Relaxed structures from a DFT study of N on O's site in amorphous Ga2O3

They can include metastable forms and reference structures, such as a clean host or a free molecule. Learned potentials proposed many of the starting structures, and made any amorphous part.

A periodic cell (Ga72NO107, charge -1), relaxed in HSE06:
180
Lattice="12.8193 0 0 0 12.8193 0 0 0 12.8193" pbc="T T T"
O 3.858 7.878 0.114
Ga 8.31 9.366 0.132
O 12.091 9.666 0.079
O 10.671 2.282 0.26
Ga 11.506 3.903 0.325
O 2.774 12.632 0.304
O 8.127 3.705 0.531
Ga 6.577 1.805 0.644
O 1.767 9.825 0.606
O 5.777 0.118 0.683
Ga 1.624 1.182 0.735
O 8.177 11.142 0.712
Ga 1.854 4.667 0.907
Ga 4.834 6.368 0.924
O 10.525 12.23 0.873
O 0.518 7.337 0.984
Ga 3.172 10.992 1.08
N 6.549 5.541 1.323
Ga 11.514 6.835 1.336
O 8.603 8.212 1.44
O 0.111 0.357 1.459
O 2.001 2.837 1.491
Ga 11.197 1.114 1.591
O 11.025 5.104 1.687
O 3.506 5.462 1.844
Ga 0.245 9.142 1.776
Ga 7.359 7.064 1.991
O 5.667 7.899 2.042
O 4.815 10.767 2.095
Ga 9.108 11.995 2.155
Ga 7.289 4.077 2.255
O 6.557 2.368 2.378
O 12.023 2.814 2.481
O 11.499 8.198 2.54
Ga 5.587 12.431 2.545
O 1.019 5.03 2.619
O 12.424 10.56 2.83
O 9.852 0.793 2.947
O 4.344 1.009 2.901
O 2.373 11.355 2.895
Ga 0.524 12.166 3.028
Ga 1.032 3.012 3.08
O 1.57 8.431 3.063
Ga 5.39 9.337 3.099
O 7.355 12.241 3.072
O 8.84 4.002 3.317
Ga 10.769 3.959 3.335
O 1.614 0.989 3.482
Ga 1.436 6.623 3.508
O 9.476 10.754 3.506
Ga 5.094 2.573 3.611
Ga 4.042 5.134 3.602
Ga 10.919 9.544 3.716
O 5.729 4.389 3.755
O 7.833 6.683 3.78
Ga 3.179 0.02 4.062
O 3.378 3.446 4.134
O 6.957 9.488 4.114
Ga 2.351 9.738 4.066
O 4.093 9.087 4.377
O 2.981 6.323 4.537
Ga 7.864 11.076 4.471
O 12.405 0.026 4.558
Ga 8.655 5.269 4.633
O 4.843 12.059 4.571
O 10.537 5.402 4.667
Ga 9.699 1.253 4.758
Ga 8.073 8.166 4.824
O 10.889 2.705 4.884
O 0.917 3.07 4.95
O 9.89 8.29 4.863
O 0.439 6.806 5.132
O 1.634 10.848 5.242
Ga 0.819 1.186 5.324
O 5.705 2.051 5.314
O 11.601 10.012 5.441
Ga 5.825 0.271 5.719
O 2.509 0.57 5.822
O 8.391 2.083 5.783
Ga 2.534 3.551 5.772
Ga 11.651 6.277 5.838
Ga 11.716 11.786 5.885
O 7.405 12.19 5.879
O 10.05 12.598 5.924
O 7.595 4.935 6.061
Ga 4.245 8.693 6.184
Ga 6.574 3.363 6.279
O 8.585 9.983 6.333
Ga 1.905 6.792 6.356
O 2.437 8.569 6.434
Ga 11.607 3.152 6.497
O 7.298 7.651 6.451
Ga 10.364 9.175 6.556
O 12.341 4.794 6.784
O 2.359 5.039 6.885
O 5.477 9.86 6.867
O 12.805 1.802 6.962
O 5.223 4.537 7
Ga 6.337 6.096 7.03
Ga 1.533 10.548 7.001
O 10.885 7.404 7.154
Ga 8.792 11.756 7.242
O 3.205 2.655 7.257
O 4.778 7.256 7.258
O 0.12 11.867 7.265
O 4.978 0.242 7.421
Ga 7.199 9.276 7.424
Ga 3.162 0.787 7.537
Ga 8.825 2.102 7.56
O 10.359 3.079 7.899
O 10.451 10.546 7.94
O 3.088 11.228 7.875
O 7.242 2.907 7.994
Ga 5.241 11.336 7.959
O 0.927 6.84 8.1
Ga 3.688 4.204 8.246
O 8.94 0.439 8.349
O 7.187 11.104 8.339
Ga 0.58 5.034 8.358
O 0.641 9.805 8.501
Ga 0.195 1.224 8.694
Ga 12.03 11.046 8.845
O 6.723 5.839 8.862
Ga 10.897 6.827 8.922
O 1.988 0.779 9.043
Ga 4.274 7.385 9.049
O 11.707 0.073 9.243
O 7.546 8.777 9.187
O 1.722 4.043 9.35
Ga 6.666 4.008 9.341
O 11.726 5.21 9.309
O 2.895 8.566 9.281
O 3.64 5.728 9.41
Ga 0.934 8.195 9.352
Ga 3.113 10.351 9.512
O 4.915 3.372 9.565
Ga 10.907 3.565 9.735
O 4.955 10.63 9.66
Ga 10.053 0.534 9.816
O 9.326 6.66 9.795
O 12.482 2.592 9.869
O 11.838 8.074 9.894
Ga 7.306 7.152 10.074
Ga 6.844 10.306 10.09
O 9.705 2.236 10.334
O 5.405 7.85 10.39
O 2.056 11.227 10.735
O 12.134 10.844 10.792
Ga 2.369 0.216 10.897
O 4.201 0.63 10.909
O 7.632 3.932 10.855
Ga 1.127 3.189 10.957
O 6.746 11.947 11.029
Ga 4.498 2.463 11.123
O 9.631 12.145 11.083
Ga 3.522 5.171 11.155
O 1.206 8.464 11.21
O 2.981 3.429 11.547
Ga 9.495 5.993 11.512
O 10.357 4.361 11.588
Ga 11.26 8.546 11.575
O 1.258 1.41 11.711
O 7.745 6.488 11.77
O 6.841 9.354 11.82
O 9.745 9.603 11.791
Ga 0.823 10.21 11.781
Ga 5.035 8.878 11.93
Ga 5.133 12.166 11.946
Ga 9.052 2.791 12.024
O 5.07 5.567 12.002
Ga 8.14 12.336 12.133
Ga 10.834 11.154 12.191
O 2.227 5.854 12.286
O 4.292 10.562 12.289
O 5.625 2.928 12.434
Ga 6.789 4.767 12.357
O 10.778 6.994 12.449
O 0.379 4.048 12.496
O 8.096 1.244 12.595
Ga 1.992 7.654 12.684
